Relaxed structures: PbZr0.5Ge0.5O3/NaSbO3 on SrTiO3(001)

Each layer is strained to the substrate's lattice, and an alloy is one ordered cell. In a superlattice, the layers' middles were held while the interfaces relaxed.

Bulk PbZr0.5Ge0.5O3, strained in its (001) plane, started from a⁻a⁻c⁺ tilts (PbZr0.5Ge0.5O3), relaxed in r2SCAN:
{"group": "P2_1/c", "cell": {"a": 5.524, "b": 5.524, "c": 9.822, "beta": 124.14}, "sites": [["Ge", "2d", 0.5, 0, 0.5], ["O", "4e", 0.2324, 0.7134, 0.9945], ["O", "4e", 0.2733, 0.5006, 0.7604], ["O", "4e", 0.2817, 0.2378, 0.995], ["Pb", "4e", 0.2522, 0.5026, 0.2501], ["Zr", "2a", 0, 0, 0]]}

A superlattice of the two layers (7 Ge, 11 Na, 72 O, 13 Pb, 11 Sb and 6 Zr atoms), relaxed in r2SCAN:
120
Lattice="5.524 0 0 0 5.524 0 0.0036 -0.0016 47.4126" pbc="T T T"
Sb 5.513 5.503 0.022
Ge 2.747 2.743 0.05
O 3.914 1.188 0.17
O 4.305 3.909 0.174
O 0.433 0.097 1.913
Na 5.516 2.612 1.859
O 2.356 2.845 1.854
Na 2.772 5.345 1.858
O 3.914 1.145 3.47
O 4.374 3.916 3.467
Sb 2.767 2.751 3.781
Sb 5.515 5.516 3.823
O 1.157 1.585 4.13
O 1.601 4.343 4.122
Na 2.715 0.182 5.706
O 3.238 2.642 5.713
Na 0.043 2.939 5.71
O 5.036 5.4 5.728
O 1.167 1.585 7.289
O 1.595 4.347 7.289
Sb 5.524 0 7.634
Sb 2.762 2.762 7.634
O 3.929 1.177 7.979
O 4.357 3.939 7.979
O 0.491 0.118 9.542
Na 5.479 2.575 9.542
O 2.271 2.88 9.542
Na 2.807 5.337 9.542
O 3.929 1.177 11.106
O 4.357 3.939 11.106
Sb 5.524 0 11.451
Sb 2.762 2.762 11.451
O 1.167 1.585 11.796
O 1.595 4.347 11.796
Na 2.717 0.187 13.359
O 3.253 2.644 13.359
Na 0.045 2.949 13.359
O 5.033 5.406 13.359
O 1.168 1.589 14.911
O 1.6 4.353 14.94
Sb 5.522 0.007 15.256
Sb 2.766 2.761 15.266
O 3.929 1.176 15.606
O 4.361 3.942 15.611
O 0.472 0.16 17.158
Na 5.498 2.596 17.169
O 2.296 2.842 17.175
Na 2.793 5.337 17.16
O 4.356 3.943 18.739
O 3.904 1.153 18.802
Sb 5.525 0.001 19.052
Sb 2.764 2.762 19.098
O 1.612 4.379 19.283
O 1.144 1.618 19.415
O 3.109 2.809 21.03
O 5.285 5.429 20.982
Pb 2.758 0.048 21.179
Na 0.006 2.845 21.203
O 1.382 1.549 22.896
O 1.522 4.157 22.943
Zr 0.004 0.027 23.067
Ge 2.77 2.783 23.064
O 4.002 1.4 23.161
O 4.128 4.039 23.193
O 2.616 2.768 24.998
Pb 0.017 2.793 25.051
Pb 2.789 5.521 25.08
O 0.095 0.008 25.166
O 4.056 4.368 27.044
Ge 0.009 0.004 27.102
O 4.361 1.466 27.058
Zr 2.754 2.76 27.101
O 1.151 4.052 27.145
O 1.47 1.158 27.163
O 5.467 5.522 29.044
Pb 2.783 -0.001 29.128
Pb 5.526 2.76 29.122
O 2.786 2.764 29.214
Zr 5.525 -0.001 31.154
O 3.919 1.291 31.155
O 1.293 1.606 31.153
Ge 2.763 2.761 31.154
O 4.234 3.917 31.155
O 1.608 4.232 31.154
O 2.762 2.761 33.102
Pb 2.763 -0.001 33.187
Pb 5.526 2.761 33.187
O 0.003 -0.001 33.271
Ge 5.526 -0.001 35.219
O 1.473 1.155 35.22
O 4.37 1.47 35.218
Zr 2.764 2.761 35.219
O 1.157 4.052 35.22
O 4.055 4.368 35.218
O 5.525 -0.001 37.167
Pb 2.764 -0.001 37.251
O 2.766 2.761 37.336
Pb 5.526 2.761 37.251
Zr 5.524 0.003 39.282
O 3.909 1.293 39.323
O 1.277 1.622 39.275
Ge 2.754 2.766 39.304
O 4.232 3.917 39.326
O 1.614 4.248 39.278
Pb 2.75 0.003 41.349
O 2.697 2.766 41.266
O 0.084 0.014 41.401
Pb 0.003 2.761 41.353
Ge 5.518 0.01 43.311
O 4.262 1.368 43.304
O 4.16 4.276 43.294
Zr 2.767 2.776 43.4
O 1.252 4.175 43.44
O 1.349 1.27 43.451
O 5.321 5.499 45.449
Pb 2.759 0.061 45.463
O 2.922 2.736 45.545
Pb 5.525 2.808 45.46
O 1.246 1.53 47.174
O 1.544 4.246 47.176
